Relaxed structures from a DFT study of a neutral Sn atom on Ga's site in H-covered GaN(0001)-2×2 with N adatoms

They can include metastable forms and reference structures, such as a clean host or a free molecule. Learned potentials proposed many of the starting structures, and made any amorphous part.

A slab (B3F9Ga59H15N63Sn), relaxed in r2SCAN+rVV10 with the first 45 atoms held:
150
Lattice="11.0051 0 0 -5.5026 9.5307 0 0 0 27.5" pbc="T T F"
F 0.544 0.077 6
F 2.546 1.078 6
F 7.915 2.021 6
F 6.047 3.254 6
F 8.049 4.255 6
F 2.412 5.198 6
F 0.545 6.431 6
F 2.546 7.432 6
F -3.091 8.375 6
B 1.834 0 6.457
B 7.337 3.177 6.457
B 1.834 6.354 6.457
H 7.337 0 6.987
H -0.917 1.588 6.987
H 4.586 1.588 6.987
H 1.834 3.177 6.987
H -0.917 4.765 6.987
H 4.585 4.765 6.987
H -3.668 6.354 6.987
H -0.917 7.942 6.987
H 4.585 7.942 6.987
N 1.834 0 7.997
N 7.337 0 7.997
N -0.917 1.588 7.997
N 4.586 1.588 7.997
N 1.834 3.177 7.997
N 7.337 3.177 7.997
N -0.917 4.765 7.997
N 4.585 4.765 7.997
N -3.668 6.354 7.997
N 1.834 6.354 7.997
N -0.917 7.942 7.997
N 4.585 7.942 7.997
Ga 3.668 0 8.635
Ga 9.171 0 8.635
Ga 0.917 1.588 8.635
Ga 6.42 1.588 8.635
Ga -1.834 3.177 8.635
Ga 3.668 3.177 8.635
Ga 0.917 4.765 8.635
Ga 6.42 4.765 8.635
Ga -1.834 6.354 8.635
Ga 3.668 6.354 8.635
Ga -4.585 7.942 8.635
Ga 0.917 7.942 8.635
N 0.914 1.594 10.607
N 6.415 1.582 10.579
N -1.834 3.184 10.576
N 3.678 3.178 10.567
N 0.911 4.768 10.575
N 6.416 4.771 10.583
N -1.834 6.353 10.571
N 3.676 6.355 10.579
N 0.914 7.948 10.583
N 6.413 7.927 10.575
N -1.818 9.529 10.575
N 3.662 9.523 10.567
Ga 7.33 0.002 11.24
Ga 4.589 1.587 11.237
Ga 10.056 1.589 11.201
Ga 1.85 3.205 11.201
Ga 7.331 3.175 11.224
Ga -0.917 4.766 11.237
Ga 4.587 4.773 11.24
Ga -3.665 6.35 11.24
Ga 1.839 6.358 11.224
Ga -0.916 7.937 11.24
Ga 4.585 7.939 11.237
Ga -3.652 9.503 11.183
N -3.614 9.436 13.147
N 7.326 0.007 13.182
N 4.579 1.589 13.178
N 9.98 1.587 13.156
N 7.325 3.17 13.173
N 1.89 3.271 13.156
N -0.914 4.761 13.178
N 4.585 4.778 13.182
N -3.654 6.347 13.182
N 1.847 6.361 13.173
N -0.917 7.927 13.182
N 4.588 7.949 13.178
Sn 0.919 1.586 13.798
Ga 6.421 4.764 13.81
Ga 0.918 7.94 13.81
Ga 6.407 1.59 13.858
Ga 3.724 3.188 13.87
Ga 9.133 3.218 13.865
Ga 0.901 4.82 13.865
Ga -1.827 6.341 13.863
Ga 3.674 6.366 13.858
Ga 6.403 7.89 13.865
Ga -1.781 9.519 13.865
Ga 3.632 9.488 13.87
N 6.42 4.765 15.722
N 0.918 7.941 15.722
N 3.681 0.02 15.808
N 0.917 1.588 15.821
N 6.391 1.588 15.805
N -1.823 3.198 15.808
N 3.682 3.155 15.811
N 0.892 4.766 15.808
N -1.82 6.328 15.808
N 3.682 6.378 15.806
N 6.395 7.941 15.808
N 3.68 9.508 15.811
Ga 10.067 1.588 16.45
Ga 1.845 3.196 16.449
Ga 7.32 3.193 16.415
Ga 4.608 4.772 16.415
Ga 7.331 6.331 16.415
Ga 1.829 6.376 16.416
Ga -0.894 7.936 16.415
Ga 1.817 9.515 16.415
Ga -3.657 9.511 16.45
Ga 4.587 1.587 16.588
Ga -0.918 4.766 16.588
Ga 4.585 7.94 16.588
N 1.817 0.032 18.334
N -0.88 1.589 18.334
N 1.816 3.146 18.332
N 7.316 3.212 18.311
N 4.626 4.767 18.312
N 7.318 6.319 18.31
N 1.815 6.39 18.312
N -0.876 7.942 18.311
N 1.814 9.497 18.31
N 4.584 1.588 18.754
N -0.916 4.764 18.754
N 4.586 7.944 18.754
Ga 6.42 4.766 19.05
Ga 0.918 7.943 19.05
Ga 9.083 0.139 19.11
Ga 0.918 1.589 19.062
Ga 6.581 1.589 19.097
Ga 9.082 3.038 19.112
Ga 3.593 3.323 19.11
Ga 1.082 4.773 19.11
Ga 3.588 6.214 19.1
Ga -1.914 6.493 19.096
Ga -4.421 7.935 19.11
Ga -1.91 9.384 19.112
N 8.241 1.588 20.308
N 2.757 4.775 20.309
N -2.745 7.931 20.308
H 0.918 1.59 20.633
H 6.421 4.766 20.622
H 0.917 7.943 20.622
H 8.233 1.588 21.325
H 2.761 4.782 21.325
H -2.741 7.924 21.324
